Relaxed point defects in Y2ZnSe4 (Pnma)

Each is one defect in a periodic cell, named by the atoms that it adds and removes. Nearby atoms may have rearranged, and its site needn't be the most stable one. Unless it was free, the lattice is the bulk crystal's, which may come from another functional.

Se in place of one Y atom (Se33Y15Zn8, charge -2, atomic moments summing to 0.7 μB), relaxed in r2SCAN+rVV10:
56
Lattice="0 8.1738 -6.5776 0 8.1738 6.5776 14.05 0 0" pbc="T T T"
Se 2.985 7.682 -6.056
Se 5.986 6.1 -4.867
Se 9.459 8.3 -4.918
Se 1.802 8.329 -4.151
Zn 1.008 10.784 -3.802
Y 3.505 6.14 -3.437
Y 7.052 8.26 -3.378
Y 10.719 10.267 -3.283
Y 6.993 4.095 -3.183
Zn 12.862 6.163 -2.682
Se 8.294 10.264 -1.793
Se 4.64 4.226 -1.714
Se 11.7 4.236 -1.654
Se 1.077 6.149 -1.687
Se 4.708 8.164 -1.742
Se 4.7 12.348 -1.691
Se 8.063 6.208 -1.622
Se 11.734 8.125 -1.646
Se 11.692 12.371 -1.608
Se 1.306 2.074 -1.516
Se 1.236 10.279 -1.463
Zn 5.722 6.133 -0.718
Zn 5.885 14.298 -0.706
Y 0.095 4.083 -0.081
Y 0.171 0.065 -0.02
Y 10.365 6.165 -0.026
Y 0.022 8.161 0.003
Y 3.728 10.239 -0.023
Y 14.046 12.308 0.041
Y 10.368 14.331 0.015
Zn 8.229 2.054 0.644
Zn 8.313 10.261 0.614
Se 5.973 2.03 1.525
Se 12.781 6.135 1.468
Se 12.805 14.367 1.49
Se 12.951 2.139 1.599
Se 9.402 4.025 1.628
Se 2.363 4.1 1.569
Se 2.373 8.308 1.603
Se 6.036 10.233 1.612
Se 2.357 12.168 1.609
Se 5.78 6.178 1.714
Se 9.413 8.298 1.665
Se 13.017 10.224 1.651
Se 9.401 12.192 1.688
Zn 1.23 10.226 2.714
Y 6.979 4.035 3.149
Y 3.346 6.119 3.23
Y 7.044 8.165 3.286
Y 10.739 10.244 3.319
Zn 12.735 6.167 3.868
Se 0.959 6.098 4.804
Se 8.324 10.194 4.806
Se 8.135 6.079 4.856
Se 4.719 8.052 4.887
Se 11.74 8.115 4.984

Se in place of one Y atom (Se33Y15Zn8, charge -4, atomic moments summing to 0.7 μB), loosely relaxed in r2SCAN+rVV10:
56
Lattice="0 8.1738 -6.5776 0 8.1738 6.5776 14.05 0 0" pbc="T T T"
Se 9.297 8.251 -4.856
Se 5.715 6.026 -4.747
Se 2.592 8.105 -4.626
Se 12.954 10.383 -4.609
Zn 1.203 9.949 -3.961
Y 7.057 4.059 -3.261
Y 6.892 8.152 -3.306
Y 6.999 12.218 -3.286
Y 10.708 10.202 -3.228
Y 3.233 5.805 -3.126
Zn 12.742 6.088 -2.715
Se 1.957 3.153 -2.128
Se 8.182 10.167 -1.759
Se 8.164 6.167 -1.685
Se 4.662 12.277 -1.707
Se 11.668 4.122 -1.61
Se 0.901 6.258 -1.583
Se 4.686 7.914 -1.556
Se 11.614 8.052 -1.575
Se 1.187 10.195 -1.48
Se 11.579 12.358 -1.549
Se 7.998 14.237 -1.528
Se 4.954 4.096 -1.449
Se 0.722 1.157 -0.6
Zn 5.711 14.22 -0.577
Zn 5.983 6.085 -0.541
Y 0.058 3.816 -0.071
Y 3.637 10.124 -0.102
Y 14.02 12.413 -0.07
Y 3.366 1.83 -0.026
Y 10.404 6.072 0.047
Y 13.953 8.208 0.064
Y 10.445 14.359 0.09
Zn 8.19 10.188 0.645
Zn 8.198 2.007 0.653
Se 2.457 12.281 1.236
Se 12.796 6.049 1.484
Se 12.823 14.403 1.506
Se 5.928 2.023 1.595
Se 2.362 3.896 1.644
Se 2.336 8.244 1.615
Se 9.331 3.968 1.676
Se 9.304 8.223 1.656
Se 5.931 10.177 1.676
Se 13.024 10.318 1.703
Se 9.368 12.097 1.663
Se 5.77 6.121 1.845
Zn 1.321 10.324 2.428
Y 3.22 6.029 3.27
Y 10.733 10.122 3.338
Y 7.002 8.125 3.37
Zn 12.721 6.142 3.904
Se 0.951 6.058 4.732
Se 8.284 10.179 4.826
Se 4.621 7.982 4.916
Se 11.514 8.009 4.889

Se in place of one Zn atom (Se33Y16Zn7, charge +1, atomic moments summing to 0.7 μB), relaxed in r2SCAN+rVV10:
56
Lattice="0 8.1738 -6.5776 0 8.1738 6.5776 14.05 0 0" pbc="T T T"
Se 2.423 8.134 -5.106
Se 9.404 8.283 -4.867
Se 5.737 6.125 -4.779
Se 1.191 10.191 -4.315
Y 7.063 4.095 -3.289
Y 7.012 8.168 -3.296
Y 3.364 6.062 -3.199
Y 10.635 10.216 -3.13
Zn 12.749 6.173 -2.687
Se 0.991 6.184 -1.711
Se 4.65 8.097 -1.679
Se 8.203 10.217 -1.745
Se 4.662 12.338 -1.672
Se 4.734 4.192 -1.626
Se 11.661 4.207 -1.644
Se 8.056 6.152 -1.602
Se 11.692 8.094 -1.57
Se 11.681 12.333 -1.557
Se 8.053 14.292 -1.595
Se 1.3 2.046 -1.524
Se 1.252 10.221 -1.361
Zn 5.803 6.199 -0.599
Zn 5.798 14.245 -0.597
Y 3.771 2.046 -0.097
Y 14.033 4.114 -0.131
Y 10.348 6.127 0.047
Y 3.685 10.218 0.018
Y 10.349 14.316 0.049
Y 0.002 8.189 0.069
Y 0 12.246 0.071
Zn 8.295 2.04 0.634
Zn 8.255 10.212 0.651
Se 12.826 2.032 1.51
Se 2.441 4.119 1.478
Se 12.81 6.065 1.5
Se 12.813 14.37 1.498
Se 6.003 2.046 1.609
Se 2.387 12.194 1.649
Se 9.404 3.973 1.7
Se 2.378 8.244 1.655
Se 9.394 8.269 1.678
Se 5.997 10.217 1.658
Se 13.038 10.217 1.75
Se 9.386 12.165 1.666
Se 5.75 6.146 1.796
Zn 1.291 10.222 2.652
Y 7.02 4.099 3.282
Y 7.062 8.172 3.296
Y 10.703 10.224 3.307
Y 3.368 6.188 3.367
Zn 12.748 6.067 3.891
Se 8.291 10.221 4.813
Se 0.993 6.066 4.863
Se 11.66 8.044 4.912
Se 4.72 8.071 4.944
Y 14.021 8.141 6.42

Y in place of one Se atom (Se31Y17Zn8, charge +1), loosely relaxed in r2SCAN+rVV10:
56
Lattice="0 8.1738 -6.5776 0 8.1738 6.5776 14.05 0 0" pbc="T T T"
Y 0.016 8.185 -6.533
Se 12.647 6.31 -5.007
Se 2.4 8.104 -4.958
Se 9.365 8.248 -4.958
Se 5.842 6.104 -4.836
Y 3.456 5.966 -3.366
Y 10.657 10.221 -3.364
Y 7.043 8.164 -3.302
Y 0.533 11.415 -2.841
Zn 12.755 6.214 -2.621
Zn 1.998 8.798 -2.568
Se 1.064 6.235 -1.784
Se 8.277 10.228 -1.794
Se 4.609 8.065 -1.72
Se 11.933 12.255 -1.659
Se 4.594 12.358 -1.706
Se 4.707 4.107 -1.631
Se 11.702 4.232 -1.609
Se 8.034 6.134 -1.595
Se 11.695 8.189 -1.611
Se 1.011 14.091 -1.629
Se 8.006 14.318 -1.625
Se 1.284 2.022 -1.476
Zn 5.714 14.316 -0.651
Zn 5.753 6.088 -0.623
Y 0.04 4.171 -0.057
Y 0.063 8.42 -0.148
Y 3.556 10.23 -0.116
Y 10.34 14.282 -0.056
Y 10.376 6.188 0.034
Y 3.668 2.02 0.091
Y 13.991 12.313 0.514
Zn 8.28 2.067 0.623
Zn 8.24 10.218 0.608
Se 12.885 6.251 1.454
Se 2.364 8.23 1.513
Se 5.946 10.234 1.55
Se 6.008 2.037 1.618
Se 9.403 12.163 1.632
Se 13.014 2.11 1.657
Se 2.336 4.043 1.676
Se 9.359 4.047 1.662
Se 9.377 8.288 1.686
Se 2.423 12.068 1.698
Se 5.756 6.147 1.767
Se 13.04 10.114 1.849
Zn 1.32 10.087 2.7
Y 3.342 6.203 3.249
Y 6.996 4.095 3.286
Y 6.989 8.207 3.257
Y 10.677 10.244 3.327
Y 7.048 12.239 3.272
Zn 12.786 6.227 3.855
Se 8.271 10.212 4.807
Se 4.637 8.121 4.916
Se 11.714 8.084 4.979

Y in place of one Se atom (Se31Y17Zn8, charge +3), loosely relaxed in r2SCAN+rVV10:
56
Lattice="0 8.1738 -6.5776 0 8.1738 6.5776 14.05 0 0" pbc="T T T"
Y 13.995 8.2 -6.511
Se 2.386 8.306 -4.98
Se 9.345 8.251 -4.891
Se 5.708 6.115 -4.755
Se 13.032 10.225 -4.762
Y 3.218 6.115 -3.369
Y 7.047 8.149 -3.293
Y 3.594 10.211 -3.338
Y 10.665 10.216 -3.252
Y 7.063 4.118 -3.25
Zn 0.539 10.378 -2.807
Zn 12.76 6.082 -2.639
Se 8.216 10.208 -1.768
Se 4.611 4.236 -1.724
Se 11.649 4.163 -1.562
Se 0.991 6.126 -1.643
Se 11.653 8.064 -1.644
Se 4.549 8.171 -1.639
Se 4.552 12.266 -1.632
Se 11.671 12.367 -1.639
Se 1.122 2.044 -1.545
Se 7.967 6.181 -1.544
Se 7.976 14.243 -1.533
Zn 5.744 6.037 -0.557
Zn 5.754 14.391 -0.54
Y 3.615 2.034 -0.321
Y 13.983 4.063 0.047
Y 10.326 6.141 0.029
Y 13.942 8.135 -0.017
Y 13.977 12.311 -0.022
Y 10.346 14.288 0.034
Y 3.834 10.216 0.339
Zn 8.425 2.044 0.599
Zn 8.419 10.227 0.621
Se 12.772 6.153 1.53
Se 12.786 14.28 1.534
Se 5.882 2.043 1.59
Se 2.351 3.941 1.629
Se 2.257 8.284 1.564
Se 12.972 10.231 1.574
Se 2.283 12.156 1.571
Se 9.34 4.008 1.689
Se 9.416 8.257 1.708
Se 6.13 10.204 1.679
Se 9.403 12.187 1.714
Se 5.716 6.131 1.811
Zn 1.128 10.225 2.636
Y 3.233 6.157 3.208
Y 7.05 4.101 3.294
Y 7.086 8.123 3.326
Y 10.726 10.219 3.335
Zn 12.75 6.2 3.939
Se 4.632 8.022 4.846
Se 8.253 10.213 4.823
Se 0.99 6.155 4.917
Se 11.656 8.11 5.028

Y in place of one Se atom (Se31Y17Zn8, charge +5), loosely relaxed in r2SCAN+rVV10:
56
Lattice="0 8.1738 -6.5776 0 8.1738 6.5776 14.05 0 0" pbc="T T T"
Y 14.044 8.141 -6.487
Se 13.011 10.214 -4.882
Se 2.368 8.254 -4.832
Se 9.38 8.28 -4.796
Se 5.79 6.239 -4.655
Zn 1.175 10.217 -3.858
Y 7.142 4.114 -3.303
Y 3.315 6.132 -3.211
Y 10.809 10.223 -3.141
Y 7.255 7.977 -2.979
Y 7.251 12.456 -2.974
Zn 12.807 6.105 -2.574
Se 8.282 10.215 -1.71
Se 1.053 6.102 -1.598
Se 4.761 7.999 -1.602
Se 11.673 8.04 -1.557
Se 4.761 12.431 -1.597
Se 11.669 12.399 -1.554
Se 1.044 14.322 -1.604
Se 1.363 2.041 -1.473
Se 4.725 4.074 -1.54
Se 11.714 4.152 -1.514
Se 1.226 10.215 -1.483
Se 8.095 5.943 -1.407
Se 8.092 14.492 -1.405
Zn 5.861 6.139 -0.441
Zn 5.851 14.295 -0.442
Y 3.704 10.213 -0.272
Y 14.022 8.156 -0.009
Y 14.017 12.273 -0.011
Y 14.04 4.111 0.089
Y 10.472 6.11 0.155
Y 10.472 14.33 0.153
Y 3.573 2.043 0.272
Zn 8.968 2.042 0.478
Zn 8.508 10.208 0.655
Se 12.884 6.154 1.607
Se 5.991 10.217 1.604
Se 12.866 10.215 1.579
Se 12.884 14.271 1.614
Se 2.369 4.005 1.738
Se 9.443 8.258 1.742
Se 2.394 8.367 1.708
Se 2.392 12.063 1.703
Se 9.433 12.171 1.727
Se 9.368 3.982 1.776
Se 5.79 6.02 1.922
Zn 0.869 10.215 2.684
Y 7.142 8.146 3.277
Y 3.793 10.213 3.338
Y 3.314 6.122 3.363
Y 10.738 10.222 3.431
Zn 12.799 6.163 3.993
Se 8.225 10.218 4.842
Se 4.721 8.18 5.037
Se 11.721 8.113 5.057

Y in place of one Se atom (Se31Y17Zn8, charge -1), relaxed in r2SCAN+rVV10:
56
Lattice="0 8.1738 -6.5776 0 8.1738 6.5776 14.05 0 0" pbc="T T T"
Se 2.367 8.218 -4.946
Se 9.368 8.293 -4.884
Se 13.043 10.111 -4.919
Se 5.778 6.143 -4.838
Y 3.31 6.043 -3.4
Y 7.002 8.2 -3.284
Y 10.756 10.263 -3.299
Y 0.609 8.984 -2.795
Zn 12.79 5.988 -2.717
Zn 2.032 11.521 -2.563
Se 4.566 8.067 -1.751
Se 8.294 10.228 -1.779
Se 4.645 4.158 -1.682
Se 11.964 8.14 -1.666
Se 4.651 12.409 -1.681
Se 11.698 4.137 -1.585
Se 8.003 6.127 -1.633
Se 1.028 6.265 -1.637
Se 11.535 12.362 -1.585
Se 1.286 2.047 -1.488
Zn 5.7 6.147 -0.659
Zn 5.846 14.381 -0.672
Y 3.447 10.181 -0.186
Y 14.019 11.929 -0.242
Y 10.361 6.17 -0.072
Y 0.074 16.255 -0.043
Y 3.656 2.112 0.107
Y 0.006 4.048 0.074
Y 10.406 14.336 0.108
Y 0.014 8.055 0.451
Zn 8.285 2.1 0.649
Zn 8.213 10.244 0.622
Se 5.914 10.22 1.535
Se 2.294 12.196 1.466
Se 12.908 14.156 1.46
Se 6.004 2.089 1.64
Se 9.382 4.058 1.646
Se 2.397 4.177 1.633
Se 12.635 5.969 1.584
Se 9.378 8.273 1.629
Se 5.824 6.169 1.742
Se 2.44 8.353 1.742
Se 9.373 12.173 1.694
Se 13.014 10.246 1.824
Zn 1.284 10.328 2.685
Y 6.977 12.233 3.233
Y 7.052 4.135 3.314
Y 3.468 6.28 3.287
Y 7.018 8.22 3.266
Y 10.663 10.189 3.313
Zn 12.717 6.086 3.967
Se 1.028 5.984 4.776
Se 8.254 10.24 4.818
Se 8.127 6.178 4.95
Se 11.727 8.086 4.995
Se 4.708 8.199 4.964

Y in place of one Se atom (Se31Y17Zn8, charge -3), relaxed in r2SCAN+rVV10:
56
Lattice="0 8.1738 -6.5776 0 8.1738 6.5776 14.05 0 0" pbc="T T T"
Se 9.286 8.303 -4.912
Se 5.697 6.173 -4.779
Zn 2.217 8.332 -4.763
Se 13.045 10.182 -4.793
Y 6.902 8.264 -3.289
Y 10.73 10.218 -3.336
Y 6.961 4.173 -3.24
Y 3.344 6.221 -3.019
Zn 12.79 6.155 -2.598
Se 8.245 10.274 -1.78
Se 4.714 4.195 -1.564
Se 8.091 6.238 -1.648
Se 11.66 8.128 -1.582
Se 1.235 10.303 -1.559
Se 11.633 12.33 -1.574
Se 1.155 2.149 -1.542
Se 11.675 4.212 -1.524
Se 0.961 6.141 -1.536
Se 4.728 8.193 -1.502
Se 4.631 12.52 -1.548
Zn 5.843 6.183 -0.593
Zn 6.025 14.397 -0.617
Y 13.949 0.079 -0.001
Y 3.537 2.114 0.045
Y 0.019 8.316 -0.02
Y 3.513 10.335 0.029
Y 0.022 12.324 -0.012
Y 10.366 6.195 0.057
Y 10.441 14.351 0.062
Y 0.008 4.062 0.212
Y 3.131 14.588 0.187
Zn 8.191 10.28 0.628
Zn 8.24 2.142 0.663
Se 5.966 2.166 1.62
Se 12.785 6.234 1.574
Se 5.927 10.298 1.641
Se 12.889 10.3 1.634
Se 12.744 14.317 1.573
Se 2.373 4.016 1.684
Se 9.362 4.083 1.72
Se 9.33 8.35 1.681
Se 2.297 8.38 1.696
Se 9.295 12.243 1.662
Se 5.793 6.219 1.805
Se 2.358 12.287 1.757
Zn 1.059 10.308 2.664
Y 3.302 6.166 3.173
Y 6.982 4.158 3.33
Y 6.972 8.279 3.309
Y 10.65 10.33 3.325
Zn 12.636 6.132 3.98
Se 8.239 10.302 4.833
Se 1.01 6.225 4.852
Se 8.152 6.222 4.908
Se 11.579 8.133 4.925
Se 4.676 8.126 4.991

Y in place of one Se atom (Se31Y17Zn8, charge +2, atomic moments summing to 0.6 μB), loosely relaxed in r2SCAN+rVV10:
56
Lattice="0 8.1738 -6.5776 0 8.1738 6.5776 14.05 0 0" pbc="T T T"
Y 14.012 8.198 -6.513
Se 2.331 8.281 -4.924
Se 9.333 8.254 -4.895
Se 5.729 6.121 -4.786
Se 13.005 10.226 -4.786
Y 3.261 6.099 -3.362
Y 7.05 4.109 -3.266
Y 7.021 8.152 -3.278
Y 3.542 10.214 -3.253
Y 10.648 10.222 -3.267
Zn 0.456 10.308 -2.772
Zn 12.772 6.082 -2.644
Se 8.218 10.214 -1.768
Se 4.627 4.189 -1.714
Se 0.999 6.121 -1.655
Se 11.663 8.07 -1.651
Se 11.66 4.164 -1.563
Se 8.009 6.161 -1.573
Se 4.59 8.097 -1.638
Se 4.593 12.334 -1.629
Se 11.671 12.37 -1.646
Se 8.009 14.269 -1.571
Se 1.141 2.048 -1.534
Zn 5.777 6.009 -0.586
Zn 5.774 14.429 -0.587
Y 3.598 2.044 -0.169
Y 10.336 6.142 0.034
Y 13.969 8.141 -0.027
Y 13.983 12.306 -0.021
Y 10.341 14.299 0.032
Y 14.004 4.07 0.054
Y 3.799 10.207 0.223
Zn 8.384 2.051 0.613
Zn 8.391 10.221 0.623
Se 12.778 6.166 1.523
Se 12.78 14.275 1.526
Se 5.888 2.04 1.629
Se 2.261 8.282 1.568
Se 6.107 10.213 1.64
Se 12.977 10.225 1.576
Se 2.282 12.15 1.562
Se 2.317 3.971 1.663
Se 9.329 4.017 1.685
Se 9.412 8.259 1.709
Se 9.406 12.181 1.705
Se 5.727 6.136 1.793
Zn 1.145 10.222 2.645
Y 3.265 6.159 3.223
Y 7.017 4.102 3.302
Y 7.055 8.146 3.311
Y 10.724 10.221 3.332
Zn 12.771 6.192 3.933
Se 8.255 10.215 4.821
Se 0.999 6.15 4.922
Se 4.626 8.075 4.856
Se 11.668 8.106 5.015

Y in place of one Se atom (Se31Y17Zn8, charge +4, atomic moments summing to 0.7 μB), loosely relaxed in r2SCAN+rVV10:
56
Lattice="0 8.1738 -6.5776 0 8.1738 6.5776 14.05 0 0" pbc="T T T"
Y 0.008 8.143 -6.474
Se 13.019 10.215 -4.865
Se 2.382 8.263 -4.848
Se 9.379 8.274 -4.788
Se 5.802 6.234 -4.663
Zn 1.213 10.222 -3.861
Y 7.109 4.1 -3.287
Y 3.331 6.146 -3.212
Y 10.809 10.221 -3.137
Y 7.233 7.988 -2.978
Y 7.231 12.443 -2.979
Zn 12.811 6.095 -2.578
Se 8.291 10.214 -1.699
Se 1.052 6.097 -1.602
Se 4.752 8.046 -1.607
Se 11.683 8.038 -1.562
Se 4.756 12.386 -1.599
Se 11.68 12.401 -1.561
Se 1.051 14.329 -1.606
Se 1.288 2.04 -1.488
Se 4.738 4.128 -1.54
Se 11.714 4.148 -1.509
Se 1.253 10.215 -1.483
Se 8.107 5.963 -1.422
Se 8.101 14.468 -1.417
Zn 5.857 6.178 -0.471
Zn 5.85 14.259 -0.456
Y 3.687 10.214 -0.127
Y 14.044 8.158 -0.014
Y 14.041 12.271 -0.017
Y 3.568 2.041 0.146
Y 0.004 4.109 0.1
Y 10.474 14.324 0.15
Y 10.471 6.117 0.152
Zn 8.986 2.038 0.482
Zn 8.491 10.22 0.682
Se 12.878 6.16 1.604
Se 6.01 10.214 1.619
Se 12.857 10.216 1.557
Se 12.878 14.266 1.61
Se 2.383 4.002 1.717
Se 2.35 8.327 1.722
Se 9.433 8.254 1.748
Se 2.354 12.103 1.714
Se 9.43 12.185 1.743
Se 9.371 3.982 1.779
Se 5.804 6.025 1.903
Zn 0.862 10.215 2.674
Y 7.111 8.155 3.292
Y 3.335 6.106 3.362
Y 3.76 10.214 3.372
Y 10.739 10.22 3.421
Zn 12.813 6.17 3.991
Se 8.241 10.214 4.85
Se 4.731 8.127 5.034
Se 11.724 8.115 5.062

Y in place of one Se atom (Se31Y17Zn8, charge -2, atomic moments summing to 0.6 μB), loosely relaxed in r2SCAN+rVV10:
56
Lattice="0 8.1738 -6.5776 0 8.1738 6.5776 14.05 0 0" pbc="T T T"
Se 9.3 8.315 -4.905
Se 5.685 6.185 -4.773
Se 13.068 10.187 -4.784
Zn 2.199 8.32 -4.717
Y 6.967 4.175 -3.257
Y 6.932 8.258 -3.274
Y 10.741 10.233 -3.332
Y 3.339 6.192 -2.996
Zn 12.773 6.168 -2.61
Se 8.257 10.276 -1.777
Se 4.736 4.188 -1.562
Se 8.082 6.225 -1.638
Se 11.648 8.134 -1.585
Se 11.632 12.354 -1.565
Se 4.635 12.531 -1.553
Se 1.169 2.154 -1.517
Se 11.672 4.218 -1.534
Se 0.946 6.141 -1.548
Se 4.713 8.19 -1.527
Se 1.234 10.311 -1.548
Zn 5.834 6.192 -0.592
Zn 6.018 14.407 -0.617
Y 13.934 0.101 0.003
Y 3.565 2.135 0.044
Y 0.012 8.313 -0.032
Y 3.531 10.333 0.009
Y -0.001 12.304 -0.011
Y 10.358 6.195 0.052
Y 10.403 14.353 0.08
Y 14.043 4.081 0.21
Y 3.135 14.609 0.188
Zn 8.195 10.271 0.626
Zn 8.239 2.137 0.655
Se 5.966 2.147 1.632
Se 12.779 6.244 1.569
Se 5.926 10.301 1.637
Se 12.74 14.322 1.56
Se 2.366 4.01 1.675
Se 9.357 4.078 1.714
Se 9.337 8.347 1.689
Se 2.309 8.367 1.675
Se 12.931 10.296 1.669
Se 9.3 12.233 1.66
Se 2.336 12.279 1.74
Se 5.791 6.215 1.805
Zn 1.104 10.273 2.688
Y 3.286 6.148 3.155
Y 6.991 4.151 3.324
Y 6.98 8.282 3.299
Y 10.657 10.331 3.328
Zn 12.63 6.138 3.961
Se 8.243 10.304 4.826
Se 0.997 6.217 4.862
Se 8.142 6.224 4.905
Se 11.589 8.124 4.936
Se 4.657 8.131 4.964

Zn in place of one Se atom (Se31Y16Zn9, charge +2), loosely relaxed in r2SCAN+rVV10:
56
Lattice="0 8.1738 -6.5776 0 8.1738 6.5776 14.05 0 0" pbc="T T T"
Se 9.403 8.261 -4.912
Se 13.036 10.2 -4.913
Se 5.722 6.135 -4.808
Zn 0.931 10.784 -3.689
Y 7.039 8.174 -3.305
Y 3.343 6.057 -3.246
Y 10.691 10.201 -3.239
Zn 12.73 6.155 -2.662
Se 8.254 10.221 -1.78
Se 4.726 4.229 -1.668
Se 0.994 6.162 -1.726
Se 4.628 8.106 -1.746
Se 4.642 12.348 -1.714
Se 11.674 4.176 -1.623
Se 8.056 6.156 -1.617
Se 11.68 8.092 -1.573
Se 11.728 12.315 -1.585
Se 1.067 14.291 -1.625
Se 8.057 14.296 -1.621
Se 1.332 1.963 -1.467
Se 1.271 10.2 -1.467
Zn 5.809 6.246 -0.621
Zn 5.836 14.189 -0.62
Y 3.815 2.171 -0.105
Y 0.003 4.075 -0.104
Y 10.351 6.118 0.043
Y 14.029 8.157 0.038
Y 3.749 10.227 -0.021
Y 10.336 14.276 0.034
Y 14.037 12.234 0.089
Zn 2.832 15.487 0.4
Zn 8.314 2.043 0.618
Zn 8.272 10.162 0.613
Se 12.837 6.058 1.515
Se 12.799 14.337 1.515
Se 6.007 2.027 1.593
Se 2.384 3.96 1.582
Se 2.389 8.268 1.589
Se 6.012 10.218 1.64
Se 9.398 12.133 1.631
Se 2.389 12.161 1.641
Se 9.397 3.983 1.686
Se 9.381 8.244 1.697
Se 5.767 6.157 1.771
Se 13.066 10.191 1.758
Zn 1.305 10.177 2.694
Y 3.331 6.131 3.204
Y 7.027 4.089 3.262
Y 7.046 8.175 3.302
Y 10.703 10.228 3.294
Y 7.089 12.283 3.255
Zn 12.779 6.066 3.904
Se 8.274 10.229 4.798
Se 11.643 8.026 4.899
Se 4.607 8.011 4.993
Y 13.88 8.176 6.48

Zn in place of one Se atom (Se31Y16Zn9, charge +4), loosely relaxed in r2SCAN+rVV10:
56
Lattice="0 8.1738 -6.5776 0 8.1738 6.5776 14.05 0 0" pbc="T T T"
Se 9.434 8.277 -5.053
Se 13.11 10.146 -4.96
Se 5.703 6.142 -4.887
Zn 0.99 10.76 -3.723
Y 7.13 8.17 -3.495
Y 10.685 10.233 -3.37
Y 3.49 5.855 -3.255
Zn 12.576 6.186 -2.812
Se 8.251 10.185 -1.887
Se 1.011 6.19 -1.844
Se 4.632 12.375 -1.798
Se 4.897 4.198 -1.682
Se 11.752 4.18 -1.707
Se 8.088 6.198 -1.748
Se 4.658 8.11 -1.743
Se 11.582 8.082 -1.693
Se 11.73 12.272 -1.671
Se 8.011 14.277 -1.656
Se 1.353 1.979 -1.543
Se 1.307 10.113 -1.475
Zn 2.444 7.85 -0.917
Zn 5.751 14.292 -0.709
Zn 5.94 6.228 -0.627
Y 3.868 2.14 -0.236
Y 0.029 4.054 -0.101
Y 10.315 14.242 -0.075
Y 10.305 6.068 -0.031
Y 3.858 10.465 0.029
Y 14.027 12.318 -0.044
Y 13.672 8.249 0.087
Zn 8.263 2.047 0.529
Zn 8.349 10.109 0.5
Se 12.791 6.021 1.436
Se 12.83 14.394 1.398
Se 5.977 2.024 1.547
Se 2.431 3.922 1.524
Se 2.307 8.275 1.483
Se 9.46 12.097 1.518
Se 9.363 3.978 1.597
Se 9.41 8.219 1.622
Se 6.088 10.206 1.558
Se 2.329 12.204 1.59
Se 5.755 6.161 1.724
Se 13.025 10.344 1.714
Zn 1.225 10.265 2.637
Y 7.182 12.298 3.108
Y 7.034 4.085 3.207
Y 3.337 6.135 3.181
Y 7.06 8.168 3.263
Y 10.665 10.225 3.252
Zn 12.779 6.024 3.819
Se 11.546 7.968 4.739
Se 8.269 10.265 4.723
Se 1.012 6.144 4.823
Se 4.613 8.064 4.844
Y 13.77 8.202 6.241

Zn in place of one Se atom (Se31Y16Zn9, charge -2), loosely relaxed in r2SCAN+rVV10:
56
Lattice="0 8.1738 -6.5776 0 8.1738 6.5776 14.05 0 0" pbc="T T T"
Y 14.036 8.242 -6.38
Se 2.517 8.216 -5.12
Se 9.364 8.311 -4.919
Se 5.728 6.156 -4.849
Se 13.372 10.224 -4.405
Zn 2.534 10.2 -3.464
Y 3.223 6.168 -3.331
Y 6.99 8.171 -3.306
Y 10.801 10.228 -3.281
Zn 12.767 6.064 -2.587
Zn 0.733 10.208 -1.887
Se 4.644 4.19 -1.772
Se 8.295 10.216 -1.823
Se 8.039 6.074 -1.696
Se 4.665 8.06 -1.705
Se 4.662 12.372 -1.7
Se 0.969 5.998 -1.619
Se 11.623 8.034 -1.6
Se 11.614 12.408 -1.589
Se 1.152 2.044 -1.488
Se 11.659 4.113 -1.518
Zn 5.778 6.106 -0.682
Zn 5.762 14.329 -0.668
Y 3.189 10.211 -0.442
Y 3.658 2.044 -0.183
Y 10.304 6.106 0.019
Y 10.295 14.343 0.018
Y 13.98 8.133 0.071
Y 13.978 12.296 0.072
Y 14.028 4.019 0.191
Zn 8.209 2.047 0.587
Zn 8.159 10.208 0.579
Se 5.862 10.218 1.447
Se 2.509 4.039 1.458
Se 5.943 2.046 1.584
Se 12.703 6.105 1.587
Se 2.325 8.28 1.575
Se 9.349 8.278 1.649
Se 2.328 12.149 1.572
Se 9.344 12.15 1.63
Se 12.703 14.331 1.578
Se 9.355 3.961 1.653
Se 5.736 6.11 1.718
Se 12.973 10.217 1.746
Zn 1.243 10.214 2.67
Y 6.924 8.217 3.146
Y 6.929 12.221 3.14
Y 3.232 6.085 3.237
Y 6.99 4.095 3.276
Y 10.656 10.221 3.325
Zn 12.767 6.205 4.002
Se 4.633 8.07 4.802
Se 8.178 10.219 4.751
Se 8.026 6.194 4.893
Se 0.973 6.256 4.961
Se 11.668 8.16 5.063

Zn in place of one Se atom (Se31Y16Zn9, charge -4), loosely relaxed in r2SCAN+rVV10:
56
Lattice="0 8.1738 -6.5776 0 8.1738 6.5776 14.05 0 0" pbc="T T T"
Y 0.14 8.232 -6.505
Se 9.355 8.261 -4.902
Se 5.832 6.038 -4.845
Zn 2.447 7.981 -4.85
Zn 1.374 10.07 -4.226
Y 6.93 8.138 -3.323
Y 10.696 10.229 -3.32
Y 7.014 12.266 -3.265
Y 3.456 5.923 -3.244
Zn 12.795 6.157 -2.696
Se 1.01 6.176 -1.751
Se 8.255 10.184 -1.787
Se 11.688 4.194 -1.658
Se 4.661 7.996 -1.65
Se 4.668 12.309 -1.667
Se 1.28 2.053 -1.593
Se 4.734 4.007 -1.581
Se 8.074 6.129 -1.643
Se 11.687 8.117 -1.632
Se 1.244 10.192 -1.632
Se 11.681 12.359 -1.638
Se 8.097 14.306 -1.617
Zn 5.786 14.291 -0.68
Zn 5.791 6.043 -0.635
Y 3.577 10.153 -0.058
Y 0.059 12.216 -0.077
Y 0.044 4.091 -0.036
Y 10.397 6.133 -0.022
Y 0.047 8.218 -0.034
Y 10.448 14.336 0.014
Y 3.527 1.95 0.176
Zn 8.29 2.08 0.623
Zn 8.245 10.203 0.632
Se 2.336 4.198 1.548
Se 12.8 6.156 1.475
Se 2.384 12.144 1.546
Se 12.843 14.29 1.481
Se 6.018 2.065 1.593
Se 12.932 2.125 1.612
Se 2.361 8.209 1.604
Se 5.962 10.182 1.586
Se 13.002 10.233 1.641
Se 9.372 12.173 1.629
Se 9.368 4.052 1.682
Se 9.378 8.235 1.661
Se 5.796 6.137 1.788
Zn 1.256 10.215 2.584
Y 3.39 6.128 3.314
Y 7.003 8.171 3.308
Y 10.689 10.211 3.255
Y 7.013 12.214 3.304
Zn 12.787 6.157 3.89
Se 1.003 6.15 4.849
Se 8.32 10.19 4.795
Se 4.677 8.096 4.944
Se 11.726 8.124 4.957
